Relaxed point defects in ThSn2O6 (C2/m)

Each is one defect in a periodic cell, named by the atoms that it adds and removes. Nearby atoms may have rearranged, and its site needn't be the most stable one. Unless it was free, the lattice is the bulk crystal's, which may come from another functional.

O in place of one Th atom (O49Sn16Th7, charge -2), loosely relaxed in r2SCAN:
72
Lattice="-10.478 0 0.1233 3.586 -7.9141 -6.3265 -3.586 -7.9141 6.3265" pbc="T T T"
O -0.582 -7.855 -5.647
O 2.183 -8.465 -4.627
O -2.939 -9.805 -4.327
O -2.871 -5.887 -4.244
Sn 0.277 -7.91 -3.868
Sn -4.892 -9.92 -3.803
O -0.266 -9.876 -3.821
Sn -4.865 -5.943 -3.79
O -0.199 -5.9 -3.683
O -5.36 -7.935 -3.617
O -1.494 -11.854 -2.744
O -6.751 -5.967 -2.707
O -6.65 -9.913 -2.506
Sn -1.988 -9.899 -2.489
Sn -7.12 -7.944 -2.513
O -1.401 -7.904 -2.514
Sn -7.249 -11.887 -2.439
Sn -1.977 -5.905 -2.407
Sn -7.207 -3.975 -2.421
O -1.393 -3.871 -2.289
O -9.071 -7.913 -2.045
O -9.197 -11.789 -1.899
O -3.935 -9.947 -1.907
O -3.949 -5.956 -1.877
O -9.143 -4.036 -1.831
O -1.09 -9.907 -0.704
O -1.35 -13.536 -0.603
O -6.408 -11.832 -0.612
O -6.382 -7.888 -0.633
O -1.126 -5.996 -0.61
O -6.385 -4.058 -0.591
O -1.371 -1.876 -0.322
Th -5.322 -13.832 0.029
Th -5.298 -1.976 0.036
Th -10.416 -11.986 0.125
Th -5.257 -9.89 0.051
Th -10.436 -7.97 0.098
Th -5.192 -5.95 0.127
Th -10.378 -3.974 0.16
O -1.078 -0.547 0.255
O -4.056 -3.932 0.624
O -8.971 -13.548 0.68
O -4.067 -7.968 0.72
O -9.102 -2.312 0.683
O -4.158 -11.843 0.77
O -9.271 -9.878 0.786
O -9.294 -5.985 0.771
O -1.277 -7.964 1.854
O -1.301 -4.014 1.918
O -1.293 -11.76 1.961
O -6.524 -9.947 2.044
O -6.558 -5.94 2.022
O -3.827 -5.916 2.491
Sn -3.261 -3.933 2.475
Sn -3.228 -11.847 2.555
Sn -8.47 -9.893 2.626
Sn -3.231 -7.898 2.567
Sn -8.493 -5.972 2.62
O -3.816 -9.896 2.665
O -9.068 -7.933 2.679
O -9.044 -4.007 2.719
O -8.981 -11.853 2.811
O -5.108 -7.877 3.65
Sn -5.56 -9.804 3.913
Sn -10.889 -7.931 3.93
O -10.281 -5.953 3.892
Sn -5.58 -5.92 3.902
O -10.233 -9.9 3.95
O -12.783 -7.89 4.443
O -7.498 -9.811 4.476
O -7.554 -5.963 4.452
O -9.969 -7.913 5.729

O in place of one Th atom (O49Sn16Th7, charge -4), loosely relaxed in r2SCAN:
72
Lattice="-10.478 0 0.1233 3.586 -7.9141 -6.3265 -3.586 -7.9141 6.3265" pbc="T T T"
O -0.516 -7.883 -5.599
O -2.877 -9.777 -4.327
O 2.345 -7.747 -4.314
O -2.932 -6.088 -4.327
O -0.162 -9.859 -3.779
Sn -4.861 -9.822 -3.785
Sn 0.453 -7.89 -3.826
O -0.171 -5.92 -3.799
Sn -4.885 -5.893 -3.742
O -5.324 -7.863 -3.487
O -1.611 -3.948 -3.044
O -1.429 -11.822 -2.657
O -6.652 -9.891 -2.517
Sn -1.939 -9.85 -2.513
Sn -7.189 -7.887 -2.453
O -1.346 -7.876 -2.516
Sn -1.949 -5.892 -2.517
Sn -7.206 -11.869 -2.356
O -6.635 -5.89 -2.357
Sn -7.245 -3.922 -2.348
O -3.9 -9.894 -1.927
O -3.878 -5.886 -1.87
O -9.24 -3.936 -1.854
O -9.163 -11.702 -1.845
O -9.135 -7.945 -1.756
O -1.678 -2.831 -0.877
O -1.203 -9.848 -0.658
O -1.048 -5.835 -0.741
O -1.373 -13.604 -0.616
O -6.352 -7.929 -0.602
O -6.347 -11.812 -0.543
O -6.42 -3.917 -0.511
Th -0.066 -11.946 -0.053
Th -5.159 -9.863 0.037
Th -0.018 -7.876 -0.024
Th -5.245 -5.913 0.041
Th -5.215 -13.847 0.074
Th -5.176 -1.936 0.051
Th -10.361 -3.84 0.284
O -1.503 -2.087 0.402
O -3.969 -11.848 0.596
O -4.052 -7.854 0.703
O -4.092 -3.964 0.698
O -8.975 -2.197 0.692
O -9.097 -13.425 0.778
O -9.417 -9.889 0.797
O -9.275 -5.934 0.794
O -6.64 -9.809 1.877
O -1.299 -7.852 1.894
O -1.254 -11.816 1.995
O -6.537 -5.919 2.017
O -1.258 -4.303 2.049
Sn -3.229 -11.856 2.473
O -3.813 -9.871 2.477
Sn -3.201 -3.932 2.498
Sn -8.566 -9.859 2.588
Sn -3.236 -7.877 2.577
Sn -8.481 -5.941 2.633
O -3.815 -5.906 2.602
O -9.117 -7.885 2.651
O -9.005 -3.962 2.75
O -8.944 -11.813 2.959
Sn -5.636 -9.874 3.672
O -5.099 -7.937 3.654
O -10.306 -9.855 3.9
Sn -5.553 -5.942 3.879
Sn -10.879 -7.883 3.967
O -10.215 -5.928 4.001
O -7.544 -9.691 4.367
O -7.523 -5.997 4.438
O -12.779 -7.903 4.46
O -9.903 -7.915 5.739

O in place of one Th atom (O49Sn16Th7, charge -6), loosely relaxed in r2SCAN:
72
Lattice="-10.478 0 0.1233 3.586 -7.9141 -6.3265 -3.586 -7.9141 6.3265" pbc="T T T"
O -0.476 -7.869 -5.611
O -2.896 -5.975 -4.4
O -2.952 -9.789 -4.319
O 2.34 -7.934 -4.341
Sn 0.447 -7.866 -3.815
Sn -4.86 -5.884 -3.805
O -0.104 -5.908 -3.845
Sn -4.901 -9.86 -3.74
O -0.195 -9.81 -3.678
O -5.324 -7.862 -3.554
O -1.359 -3.962 -2.783
O -1.399 -7.854 -2.643
Sn -1.923 -5.891 -2.577
O -1.398 -11.765 -2.499
O -6.639 -9.864 -2.463
Sn -1.969 -9.815 -2.481
Sn -7.171 -7.879 -2.476
Sn -7.19 -3.877 -2.462
O -6.63 -5.881 -2.446
Sn -7.14 -11.851 -2.33
O -3.858 -5.913 -1.952
O -9.106 -11.623 -1.892
O -9.154 -3.89 -1.903
O -3.897 -9.765 -1.848
O -9.117 -7.825 -1.767
O -1.014 -5.989 -0.785
O -1.306 -13.646 -0.647
O -1.132 -9.749 -0.646
O -6.399 -7.897 -0.586
O -6.377 -3.838 -0.649
O -6.358 -11.801 -0.49
O -2.526 -3.773 -0.413
Th -0.046 -11.927 -0.144
Th -0.185 -3.864 -0.108
Th -5.163 -13.854 -0.005
Th -5.264 -5.869 -0.025
Th -5.069 -1.974 0.113
Th -5.133 -9.826 0.171
Th -10.371 -7.871 0.167
O -2.549 -2.623 0.545
O -3.984 -11.908 0.57
O -4.032 -7.699 0.643
O -9.099 -13.433 0.721
O -9.275 -9.908 0.764
O -9.336 -5.736 0.807
O -9.364 -2.335 0.877
O -4.6 -4.03 1.091
O -1.217 -11.878 1.904
O -1.249 -7.71 1.873
O -6.464 -9.899 2.04
O -6.536 -5.824 1.95
O -3.583 -9.831 2.134
O -11.582 -4.23 2.166
Sn -3.192 -11.806 2.432
Sn -3.105 -3.837 2.417
O -9.039 -7.842 2.521
Sn -3.21 -7.841 2.52
Sn -8.406 -9.843 2.572
Sn -8.446 -5.876 2.602
O -3.598 -5.814 2.725
O -8.865 -11.807 2.91
O -8.802 -3.94 3.067
O -5.109 -7.794 3.369
O -10.288 -9.823 3.663
Sn -5.478 -5.872 3.811
Sn -10.841 -7.891 3.921
O -10.18 -5.937 4.008
Sn -5.49 -9.737 4.171
O -7.578 -9.608 4.421
O -12.743 -8.038 4.409
O -7.452 -6.068 4.399
O -9.887 -7.967 5.705

O in place of one Th atom (O49Sn16Th7, charge -1, atomic moments summing to 0.9 μB), loosely relaxed in r2SCAN:
72
Lattice="-10.478 0 0.1233 3.586 -7.9141 -6.3265 -3.586 -7.9141 6.3265" pbc="T T T"
O -0.548 -7.862 -5.639
O 2.203 -8.39 -4.722
O -2.949 -9.867 -4.35
O -2.878 -5.855 -4.252
Sn -4.912 -9.916 -3.832
O -0.267 -9.878 -3.801
Sn 0.228 -7.901 -3.831
Sn -4.875 -5.935 -3.809
O -0.221 -5.887 -3.662
O -5.366 -7.928 -3.627
O -6.764 -5.961 -2.735
O -1.448 -11.866 -2.632
O -6.673 -9.897 -2.546
Sn -2.009 -9.906 -2.496
O -1.44 -7.901 -2.526
Sn -7.232 -11.884 -2.443
Sn -7.08 -7.922 -2.444
Sn -2.003 -5.89 -2.403
Sn -7.196 -3.972 -2.415
O -1.395 -3.85 -2.232
O -9.053 -7.919 -2.085
O -9.173 -11.789 -1.887
O -3.956 -9.932 -1.933
O -3.972 -5.951 -1.882
O -9.136 -4.044 -1.831
O -1.127 -9.885 -0.699
O -1.349 -13.632 -0.567
O -6.369 -11.818 -0.626
O -6.357 -7.88 -0.588
O -1.141 -6.016 -0.61
O -6.363 -4.067 -0.589
O -1.514 -1.747 -0.262
Th -5.314 -13.828 0.025
Th -5.206 -9.893 0.049
Th -5.28 -1.982 0.022
Th -10.446 -11.973 0.102
Th -10.459 -7.986 0.107
Th -5.158 -5.945 0.154
Th -10.373 -4.036 0.16
O -1.076 -0.549 0.262
O -8.987 -13.531 0.659
O -4.045 -7.967 0.73
O -4.045 -3.922 0.652
O -9.207 -2.297 0.683
O -4.129 -11.858 0.763
O -9.301 -9.89 0.77
O -9.289 -5.995 0.767
O -1.261 -7.958 1.873
O -1.296 -4.008 1.912
O -1.277 -11.745 1.958
O -6.55 -9.949 1.988
O -6.543 -5.935 2.038
Sn -3.199 -11.854 2.547
O -3.823 -5.92 2.511
Sn -3.248 -3.937 2.501
Sn -8.49 -9.896 2.608
O -3.814 -9.912 2.643
Sn -3.214 -7.903 2.578
Sn -8.482 -5.978 2.627
O -9.061 -7.936 2.666
O -9.04 -4.011 2.698
O -8.992 -11.852 2.783
O -5.091 -7.903 3.659
Sn -5.576 -9.823 3.806
Sn -10.874 -7.931 3.942
O -10.265 -5.953 3.899
Sn -5.575 -5.942 3.914
O -10.211 -9.9 3.969
O -12.769 -7.923 4.448
O -7.477 -9.833 4.452
O -7.546 -5.965 4.46
O -9.95 -7.913 5.74

O in place of one Th atom (O49Sn16Th7, charge -3, atomic moments summing to 0.9 μB), loosely relaxed in r2SCAN:
72
Lattice="-10.478 0 0.1233 3.586 -7.9141 -6.3265 -3.586 -7.9141 6.3265" pbc="T T T"
O -0.604 -7.787 -5.513
O -2.917 -9.777 -4.361
O 2.312 -7.772 -4.342
O -2.855 -5.896 -4.253
Sn -4.887 -9.848 -3.822
O -0.205 -9.849 -3.788
Sn 0.426 -7.867 -3.781
Sn -4.837 -5.92 -3.732
O -0.145 -5.89 -3.606
O -5.309 -7.882 -3.524
O -1.469 -11.844 -2.744
Sn -7.216 -11.854 -2.455
O -6.638 -9.889 -2.54
Sn -1.956 -9.877 -2.523
Sn -7.187 -7.896 -2.487
O -1.374 -7.894 -2.47
O -1.382 -3.88 -2.479
O -6.599 -5.911 -2.371
Sn -1.919 -5.899 -2.424
Sn -7.172 -3.938 -2.372
O -9.163 -11.799 -1.899
O -3.908 -9.951 -1.948
O -9.123 -7.964 -1.759
O -3.864 -5.911 -1.848
O -9.126 -3.941 -1.828
O -1.163 -9.934 -0.688
O -1.345 -13.603 -0.647
O -6.352 -11.817 -0.638
O -6.353 -7.942 -0.625
O -1.086 -5.929 -0.611
O -1.428 -2.088 -0.57
O -6.381 -3.913 -0.52
Th -5.285 -13.828 0.041
Th 0.016 -12.022 -0.032
Th -5.181 -9.87 0
Th 0.003 -7.983 -0.023
Th -5.234 -5.927 0.048
Th -5.138 -1.912 0.052
Th -10.298 -4.006 0.181
O -2.401 -1.852 0.323
O -4.045 -3.956 0.644
O -8.997 -13.516 0.749
O -4.091 -11.881 0.732
O -4.054 -7.902 0.694
O -9.18 -2.222 0.695
O -9.352 -9.939 0.78
O -9.236 -5.977 0.752
O -6.582 -9.952 1.904
O -1.295 -7.91 1.875
O -1.273 -4.02 1.906
O -1.242 -11.844 1.988
O -6.545 -5.943 1.994
Sn -3.189 -11.857 2.532
O -3.803 -9.89 2.531
O -3.809 -5.908 2.535
Sn -3.229 -3.929 2.478
Sn -8.519 -9.888 2.58
O -9.081 -7.918 2.621
Sn -3.233 -7.881 2.558
Sn -8.479 -5.968 2.612
O -9.012 -3.988 2.666
O -8.932 -11.846 2.894
O -5.107 -7.912 3.611
Sn -5.596 -9.85 3.698
O -10.256 -9.87 3.874
Sn -10.886 -7.911 3.929
O -10.268 -5.932 3.875
Sn -5.566 -5.932 3.852
O -7.496 -9.766 4.373
O -12.782 -7.919 4.445
O -7.537 -5.975 4.43
O -9.904 -7.908 5.692

O in place of one Th atom (O49Sn16Th7, charge -5, atomic moments summing to 0.8 μB), loosely relaxed in r2SCAN:
72
Lattice="-10.478 0 0.1233 3.586 -7.9141 -6.3265 -3.586 -7.9141 6.3265" pbc="T T T"
O -0.607 -7.778 -5.526
O -2.943 -9.783 -4.321
O 2.339 -7.703 -4.345
O -2.852 -5.937 -4.307
Sn -4.908 -9.836 -3.817
Sn 0.452 -7.884 -3.82
Sn -4.824 -5.895 -3.762
O -0.284 -9.811 -3.674
O -0.09 -5.921 -3.632
O -5.299 -7.854 -3.523
O -6.69 -9.883 -2.659
O -1.429 -11.794 -2.644
O -1.333 -3.927 -2.627
Sn -2.005 -9.848 -2.465
Sn -7.184 -7.898 -2.493
O -1.401 -7.877 -2.456
Sn -1.894 -5.896 -2.468
Sn -7.186 -11.851 -2.441
O -6.599 -5.902 -2.357
Sn -7.175 -3.907 -2.426
O -9.132 -11.659 -1.922
O -3.959 -9.909 -1.904
O -3.846 -5.877 -1.886
O -9.122 -3.899 -1.879
O -9.124 -7.985 -1.777
O -1.34 -13.591 -0.625
O -6.343 -11.77 -0.624
O -1.209 -9.877 -0.619
O -6.388 -8.007 -0.626
O -1.051 -5.926 -0.649
O -6.417 -3.849 -0.579
O -1.865 -2.766 -0.35
Th 0.005 -11.97 -0.098
Th -5.285 -13.845 -0.013
Th -5.324 -5.933 -0.032
Th -5.128 -9.872 0.132
Th -10.454 -7.938 0.101
Th -10.334 -3.973 0.137
Th -5.087 -1.955 0.122
O -9.001 -13.466 0.728
O -4.062 -11.966 0.659
O -4.069 -7.77 0.665
O -9.198 -5.953 0.732
O -9.238 -2.183 0.713
O -2.639 -2.158 0.725
O -9.322 -9.921 0.769
O -4.278 -4.11 0.77
O -1.215 -11.908 1.934
O -1.27 -7.779 1.857
O -1.203 -4.205 1.94
O -6.525 -9.943 1.996
O -6.516 -5.872 1.971
O -3.651 -9.87 2.202
Sn -3.162 -3.85 2.409
Sn -3.18 -11.854 2.474
Sn -3.225 -7.852 2.532
Sn -8.468 -9.869 2.573
O -9.052 -7.885 2.591
Sn -8.44 -5.942 2.594
O -3.666 -5.846 2.701
O -8.974 -3.979 2.697
O -8.894 -11.835 2.903
O -5.1 -7.83 3.506
O -10.297 -9.855 3.698
Sn -5.497 -5.878 3.838
Sn -10.867 -7.912 3.906
Sn -5.549 -9.818 3.957
O -10.215 -5.933 3.952
O -7.566 -9.7 4.416
O -12.76 -8.012 4.416
O -7.49 -5.969 4.407
O -9.894 -7.964 5.672

O in place of one Th atom (O49Sn16Th7, charge +1, atomic moments summing to 2.6 μB), loosely relaxed in r2SCAN:
72
Lattice="-10.478 0 0.1233 3.586 -7.9141 -6.3265 -3.586 -7.9141 6.3265" pbc="T T T"
O -0.558 -7.949 -5.573
O -2.932 -9.954 -4.286
O 2.259 -7.969 -4.339
O -3.032 -5.939 -4.347
Sn 0.357 -7.926 -3.786
O -0.293 -5.924 -3.767
Sn -4.863 -9.864 -3.663
Sn -4.923 -5.983 -3.671
O -0.228 -9.938 -3.649
O -5.383 -7.923 -3.593
Sn -1.975 -9.903 -2.461
Sn -7.25 -7.937 -2.462
O -1.445 -7.915 -2.533
O -6.678 -5.932 -2.536
Sn -2.003 -5.944 -2.495
Sn -7.256 -3.975 -2.451
Sn -7.21 -11.877 -2.398
O -6.613 -9.916 -2.427
O -1.442 -3.937 -2.444
O -1.397 -11.939 -2.28
O -3.922 -5.88 -1.874
O -9.186 -4.024 -1.855
O -9.151 -11.849 -1.785
O -3.896 -9.921 -1.843
O -9.188 -7.879 -1.779
O -1.177 -5.94 -0.651
O -6.355 -3.981 -0.655
O -6.387 -11.891 -0.569
O -1.186 -9.818 -0.609
O -6.369 -7.896 -0.638
O -1.364 -2.228 -0.625
O -1.001 -13.94 -0.472
Th -0.006 -4.071 -0.006
O -10.457 -14.763 0.105
Th -5.238 -13.875 0.063
Th -10.475 -11.612 0.123
Th -5.242 -9.884 0.058
Th -10.477 -7.855 0.125
Th -5.235 -5.955 0.062
Th -5.239 -2.002 0.059
O -9.458 -13.926 0.59
O -4.091 -11.883 0.693
O -9.286 -9.817 0.729
O -4.106 -7.902 0.761
O -9.31 -5.93 0.78
O -4.119 -3.97 0.775
O -9.128 -2.238 0.757
O -1.325 -11.851 1.904
O -1.29 -7.899 1.91
O -6.577 -9.926 1.967
O -6.557 -5.88 1.995
O -1.287 -4.024 1.977
O -9.077 -11.937 2.401
Sn -3.265 -11.874 2.521
Sn -8.502 -9.904 2.583
O -3.856 -9.915 2.57
Sn -3.228 -7.937 2.587
Sn -8.475 -5.944 2.62
O -3.803 -5.93 2.64
Sn -3.218 -3.973 2.571
O -9.032 -3.939 2.587
O -9.034 -7.916 2.65
O -5.094 -7.92 3.711
O -10.249 -9.938 3.777
Sn -5.613 -9.862 3.787
Sn -5.553 -5.982 3.789
Sn -10.835 -7.927 3.911
O -10.184 -5.929 3.891
O -7.544 -9.945 4.406
O -12.739 -7.943 4.468
O -7.442 -5.94 4.472
O -9.922 -7.953 5.699

O in place of one Sn atom (O49Sn15Th8, charge -2), loosely relaxed in r2SCAN:
72
Lattice="-10.478 0 0.1233 3.586 -7.9141 -6.3265 -3.586 -7.9141 6.3265" pbc="T T T"
O -0.432 -8.147 -5.593
O 0.32 -8.593 -4.441
O -3.006 -5.998 -4.358
O -3.013 -9.826 -4.323
O -7.878 -7.769 -4.303
O -0.384 -9.831 -3.93
O -0.386 -5.881 -3.934
Sn -4.943 -9.868 -3.704
Sn -4.913 -5.955 -3.7
O -5.319 -7.913 -3.454
O -1.453 -11.797 -2.748
O -1.484 -3.93 -2.576
Sn -2.04 -9.822 -2.471
Sn -1.933 -5.966 -2.54
Sn -7.239 -11.87 -2.396
O -6.688 -9.905 -2.409
Sn -7.322 -7.9 -2.418
O -6.643 -5.921 -2.393
Sn -7.263 -3.983 -2.424
O -1.694 -7.907 -2.107
O -9.205 -11.833 -1.866
O -3.962 -10.032 -1.876
O -3.894 -5.795 -1.897
O -9.2 -3.972 -1.841
O -9.064 -7.96 -1.538
O -1.161 -13.729 -0.717
O -1.132 -10.039 -0.686
O -1.117 -5.8 -0.686
O -1.171 -1.999 -0.652
O -6.402 -11.94 -0.551
O -6.315 -7.915 -0.618
O -6.488 -4.001 -0.552
Th -0.076 -7.895 -0.156
Th -0.087 -15.795 -0.003
Th -5.266 -9.883 0.035
Th -5.227 -5.982 -0.008
Th -5.368 -2.078 0.024
Th -10.453 -3.947 0.127
Th -5.125 -13.821 0.187
Th -10.429 -11.859 0.17
O -4.044 -11.776 0.636
O -4.062 -7.927 0.713
O -4.097 -3.974 0.652
O -9.323 -13.859 0.79
O -9.365 -9.878 0.822
O -9.361 -5.931 0.804
O -9.328 -1.926 0.78
O -1.313 -3.913 1.941
O -1.333 -11.865 1.952
O -6.562 -9.863 2.01
O -1.284 -7.945 1.958
O -6.556 -5.954 1.98
Sn -3.297 -11.899 2.52
Sn -3.224 -7.927 2.548
Sn -3.249 -3.958 2.473
O -9.075 -11.868 2.645
Sn -8.502 -9.887 2.616
O -3.804 -9.888 2.613
Sn -8.503 -5.931 2.601
O -3.785 -5.939 2.562
O -9.069 -3.943 2.636
O -9.005 -7.914 2.753
O -5.025 -7.889 3.806
O -10.294 -5.92 3.816
Sn -5.571 -5.884 3.794
O -10.271 -9.909 3.944
Sn -5.59 -9.887 3.853
Sn -10.791 -7.898 3.926
O -7.51 -5.89 4.443
O -7.539 -9.92 4.452
O -12.729 -7.89 4.515
O -9.847 -7.877 5.727

O in place of one Sn atom (O49Sn15Th8, charge -4), loosely relaxed in r2SCAN:
72
Lattice="-10.478 0 0.1233 3.586 -7.9141 -6.3265 -3.586 -7.9141 6.3265" pbc="T T T"
Th 3.4 -7.915 -6.251
O -0.808 -7.917 -5.073
O -2.985 -9.87 -4.341
O -2.985 -5.968 -4.34
O -7.99 -7.925 -4.222
O -0.302 -9.996 -3.8
O -0.302 -5.833 -3.8
Sn -4.898 -9.875 -3.698
Sn -4.899 -5.956 -3.699
O -5.339 -7.916 -3.494
O -1.468 -11.906 -2.512
Sn -1.913 -9.855 -2.535
Sn -1.913 -5.975 -2.535
O -1.469 -3.925 -2.514
Sn -7.205 -11.885 -2.355
O -6.638 -9.913 -2.361
Sn -7.305 -7.917 -2.377
O -6.642 -5.92 -2.366
Sn -7.207 -3.948 -2.356
O -1.675 -7.916 -2.091
O -3.879 -10.002 -1.892
O -3.881 -5.826 -1.892
O -9.153 -11.917 -1.767
O -9.154 -3.908 -1.767
O -9.022 -7.916 -1.441
O -1.218 -13.819 -0.642
O -1.151 -10.016 -0.65
O -6.242 -7.916 -0.619
O -1.15 -5.815 -0.649
O -1.215 -2.016 -0.643
O -6.335 -11.924 -0.543
O -6.336 -3.914 -0.544
Th -0.092 -7.915 -0.127
Th -0.028 -11.889 0.036
Th -5.181 -9.901 0.022
Th -5.181 -5.931 0.022
Th -0.027 -3.944 0.037
Th -5.053 -13.896 0.177
Th -5.055 -1.937 0.176
O -3.978 -11.782 0.681
O -4.024 -7.914 0.743
O -3.979 -4.046 0.681
O -9.393 -13.883 0.833
O -9.374 -9.924 0.797
O -9.371 -5.906 0.795
O -9.392 -1.944 0.834
O -1.299 -11.876 2.013
O -6.546 -9.871 1.973
O -1.284 -7.919 1.991
O -6.545 -5.963 1.975
O -1.298 -3.958 2.014
O -9.051 -11.887 2.647
Sn -3.253 -11.869 2.58
Sn -8.504 -9.898 2.585
O -3.793 -9.882 2.634
Sn -3.22 -7.915 2.586
Sn -8.504 -5.934 2.584
O -3.793 -5.947 2.634
Sn -3.252 -3.96 2.579
O -9.051 -3.944 2.646
O -8.989 -7.916 2.722
O -10.281 -9.894 3.823
Sn -5.601 -9.901 3.837
O -5.056 -7.916 3.805
O -10.281 -5.939 3.822
Sn -5.601 -5.93 3.838
Sn -10.798 -7.916 3.963
O -7.535 -9.988 4.397
O -7.536 -5.839 4.397
O -12.76 -7.914 4.552
O -9.922 -7.918 5.752
O -7.195 -7.917 6.312

O in place of one Sn atom (O49Sn15Th8, charge -6), loosely relaxed in r2SCAN:
72
Lattice="-10.478 0 0.1233 3.586 -7.9141 -6.3265 -3.586 -7.9141 6.3265" pbc="T T T"
Th 3.436 -7.916 -6.256
O -0.196 -7.916 -6.217
O 2.466 -7.92 -4.378
O -2.116 -7.913 -4.05
O -0.234 -9.904 -3.852
O -0.233 -5.925 -3.851
Sn -4.843 -9.892 -3.76
Sn -4.843 -5.939 -3.76
O -5.341 -7.915 -3.654
Sn -1.895 -9.612 -2.658
Sn -1.895 -6.218 -2.657
O -1.415 -11.87 -2.546
O -1.414 -3.962 -2.544
Sn -7.185 -11.877 -2.389
O -6.617 -9.895 -2.434
Sn -7.28 -7.917 -2.423
O -6.618 -5.938 -2.433
Sn -7.185 -3.955 -2.389
O -3.852 -9.866 -1.939
O -3.852 -5.962 -1.939
O -9.124 -11.891 -1.786
O -9.123 -3.938 -1.786
O -1.727 -7.916 -1.552
O -8.995 -7.917 -1.475
O -1.013 -10.062 -0.765
O -1.013 -5.771 -0.764
O -1.204 -13.824 -0.655
O -6.21 -7.917 -0.671
O -1.203 -2.01 -0.656
O -6.271 -11.889 -0.618
O -6.271 -3.947 -0.618
Th 0.002 -7.917 -0.056
Th -0.027 -11.871 -0.004
Th -5.157 -9.925 -0.013
Th -5.156 -5.909 -0.012
Th -0.027 -3.96 -0.004
Th -5.007 -14.039 0.308
Th -5.007 -1.795 0.305
O -3.952 -11.797 0.68
O -3.954 -4.03 0.68
O -9.372 -13.87 0.784
O -9.315 -9.924 0.807
O -4.06 -7.915 0.761
O -9.315 -5.905 0.806
O -9.37 -1.959 0.783
O -6.586 -13.388 1.931
O -6.585 -2.442 1.933
O -1.307 -11.893 1.99
O -6.526 -9.847 1.965
O -1.297 -7.921 1.989
O -6.527 -5.988 1.965
O -1.307 -3.94 1.989
O -9.064 -11.883 2.64
Sn -3.262 -11.909 2.581
Sn -8.48 -9.908 2.608
O -3.759 -9.889 2.636
Sn -3.235 -7.915 2.588
Sn -8.48 -5.923 2.608
O -3.759 -5.941 2.633
O -9.063 -3.948 2.64
Sn -3.264 -3.921 2.581
O -8.97 -7.916 2.741
O -10.308 -9.884 3.769
Sn -5.584 -9.936 3.825
O -5.049 -7.916 3.8
O -10.312 -5.948 3.764
Sn -5.585 -5.896 3.825
Sn -10.797 -7.916 3.96
O -7.524 -10.021 4.411
O -7.525 -5.808 4.412
O -12.756 -7.913 4.55
O -9.988 -7.917 5.785

O in place of one Sn atom (O49Sn15Th8, charge -1, atomic moments summing to 0.9 μB), loosely relaxed in r2SCAN:
72
Lattice="-10.478 0 0.1233 3.586 -7.9141 -6.3265 -3.586 -7.9141 6.3265" pbc="T T T"
O -0.249 -8.157 -5.582
O 2.437 -8.022 -4.428
O -3.024 -6.003 -4.367
O -2.986 -9.812 -4.317
O 0.205 -8.41 -4.311
O -0.306 -9.746 -3.961
O -0.416 -5.867 -3.969
Sn -4.942 -9.876 -3.72
Sn -4.929 -5.958 -3.708
O -5.447 -7.921 -3.61
O -1.417 -11.773 -2.766
Sn -1.949 -5.962 -2.55
O -1.487 -3.929 -2.569
Sn -2.05 -9.828 -2.453
O -6.698 -5.949 -2.474
Sn -7.229 -11.867 -2.394
O -6.671 -9.907 -2.391
Sn -7.347 -7.927 -2.416
Sn -7.277 -3.993 -2.444
O -1.671 -7.908 -2.136
O -9.195 -11.816 -1.871
O -3.978 -9.986 -1.889
O -3.92 -5.843 -1.904
O -9.207 -3.993 -1.854
O -9.101 -7.952 -1.563
O -1.138 -13.741 -0.712
O -1.149 -10.037 -0.676
O -1.138 -5.808 -0.691
O -6.31 -7.893 -0.642
O -6.47 -4.036 -0.581
O -1.151 -1.982 -0.646
O -6.427 -11.914 -0.532
Th -0.082 -7.898 -0.138
Th -0.039 -15.818 -0.001
Th -5.275 -9.862 0.045
Th -5.208 -5.994 0.021
Th -5.388 -2.104 0.002
Th -5.171 -13.761 0.149
Th -10.451 -3.956 0.119
Th -10.426 -11.849 0.165
O -4.057 -11.754 0.625
O -4.055 -7.929 0.722
O -4.097 -3.948 0.678
O -9.279 -1.956 0.744
O -9.349 -13.863 0.789
O -9.365 -9.873 0.829
O -9.368 -5.936 0.814
O -1.344 -11.858 1.934
O -1.292 -3.931 1.942
O -6.56 -9.852 2.025
O -1.271 -7.935 1.982
O -6.547 -5.952 1.993
Sn -3.303 -11.887 2.506
Sn -3.218 -3.986 2.477
O -9.08 -11.868 2.646
Sn -8.499 -9.882 2.623
O -3.804 -9.887 2.619
Sn -3.209 -7.933 2.558
Sn -8.494 -5.937 2.608
O -3.779 -5.946 2.563
O -9.058 -3.948 2.647
O -8.998 -7.914 2.776
O -4.998 -7.887 3.829
Sn -5.559 -5.882 3.806
Sn -5.586 -9.88 3.865
Sn -10.769 -7.897 3.945
O -10.264 -5.916 3.877
O -10.267 -9.917 3.971
O -7.535 -9.91 4.471
O -12.711 -7.896 4.534
O -7.494 -5.875 4.452
O -9.802 -7.89 5.748
